Relaxed crystal structures

MnFeO(BO3) (Pnma), relaxed in r2SCAN+U:
{"group": "Pnma", "cell": {"a": 9.55, "b": 3.158, "c": 9.453}, "sites": [["Fe", "4c", 0.116, 0.25, 0.5641], ["Mn", "4c", 0.0976, 0.25, 0.1823], ["B", "4c", 0.1733, 0.25, 0.8678], ["O", "4c", 0.0326, 0.25, 0.8729], ["O", "4c", 0.2432, 0.25, 0.7387], ["O", "4c", 0.2495, 0.25, 0.9941], ["O", "4c", 0.0047, 0.25, 0.3842]]}

MgMnAlO4 (Imma), relaxed in r2SCAN+U:
{"group": "Imma", "cell": {"a": 5.755, "b": 5.674, "c": 8.689}, "sites": [["Mg", "4e", 0, 0.25, 0.627], ["Al", "4a", 0, 0, 0], ["Mn", "4c", 0.25, 0.25, 0.25], ["O", "8h", 0, 0.0212, 0.2279], ["O", "8i", 0.2195, 0.25, -0.001]]}

BeMnAlO4 (P21/c), relaxed in r2SCAN+U:
{"group": "P2_1/c", "cell": {"a": 5.687, "b": 4.492, "c": 9.717, "beta": 93.47}, "sites": [["Al", "2a", 0, 0, 0], ["Al", "2b", 0.5, 0, 0], ["Mn", "4e", 0.248, 0.9975, 0.271], ["Be", "4e", 0.262, 0.4303, 0.0867], ["O", "4e", 0.2558, 0.782, 0.0862], ["O", "4e", 0.2432, 0.2543, 0.4344], ["O", "4e", 0.0445, 0.2508, 0.1568], ["O", "4e", 0.5026, 0.2671, 0.1488]]}

BeMnAlO4 (Pnma), relaxed in r2SCAN+U:
{"group": "Pbnm", "cell": {"a": 4.534, "b": 9.863, "c": 5.484}, "sites": [["Mn", "4a", 0, 0, 0], ["Al", "4c", 1.0177, 0.2728, 0.25], ["Be", "4c", 0.445, 0.1044, 0.25], ["O", "4c", 0.798, 0.0966, 0.25], ["O", "4c", 0.22, 0.4433, 0.25], ["O", "8d", 0.2885, 0.1762, 0.0211]]}

MgBeMnO4 (Pnma), relaxed in r2SCAN+U:
{"group": "Pbnm", "cell": {"a": 4.513, "b": 9.919, "c": 5.722}, "sites": [["Mn", "4a", 0, 0, 0], ["Mg", "4c", 0.9868, 0.2723, 0.25], ["Be", "4c", 0.417, 0.0882, 0.25], ["O", "4c", 0.7717, 0.0803, 0.25], ["O", "4c", 0.2625, 0.4362, 0.25], ["O", "8d", 0.2541, 0.1508, 0.0229]]}

BeMnAlO4 (P212121), relaxed in r2SCAN+U:
{"group": "P2_12_12_1", "cell": {"a": 4.493, "b": 9.706, "c": 5.68}, "sites": [["Al", "4a", 0.248, -0.0001, 0.0264], ["Mn", "4a", 0.2477, 0.2709, 0.2473], ["Be", "4a", 0.6802, 0.0866, 0.2769], ["O", "4a", 0.0318, 0.0858, 0.2757], ["O", "4a", 0.504, 0.4347, 0.2267], ["O", "4a", 0.4995, 0.1571, 0.0525], ["O", "4a", 0.5175, 0.149, 0.5113]]}

BeMnAlO4 (P21), relaxed in r2SCAN+U:
{"group": "P2_1", "cell": {"a": 5.561, "b": 4.499, "c": 9.836, "beta": 90.75}, "sites": [["Mn", "2a", 0.2499, 1.0077, 0.0226], ["Mn", "2a", 0.0064, -0.0025, 0.7448], ["Al", "2a", 0.506, -0.0045, 0.7414], ["Al", "2a", 0.7567, 0.9951, 0.4772], ["Be", "2a", 0.2703, 0.4334, 0.8395], ["Be", "2a", 0.7464, 0.5595, 0.647], ["O", "2a", 0.2681, 0.7834, 0.8319], ["O", "2a", 0.2456, 0.2386, 0.1988], ["O", "2a", 0.0543, 0.2791, 0.9233], ["O", "2a", 0.5101, 0.2575, 0.898], ["O", "2a", 0.7464, 0.2062, 0.6521], ["O", "2a", 0.7417, 0.7639, 0.3154], ["O", "2a", 0.9688, 0.7113, 0.5708], ["O", "2a", 0.5081, 0.737, 0.5849]]}

BeMnAlO4 (Imma), relaxed in r2SCAN+U:
{"group": "Imma", "cell": {"a": 5.429, "b": 5.498, "c": 8.182}, "sites": [["Be", "4e", 0, 0.25, 0.624], ["Al", "4a", 0, 0, 0], ["Mn", "4c", 0.25, 0.25, 0.25], ["O", "8h", 0, 0.0034, 0.2403], ["O", "8i", 0.2396, 0.25, -0.0113]]}
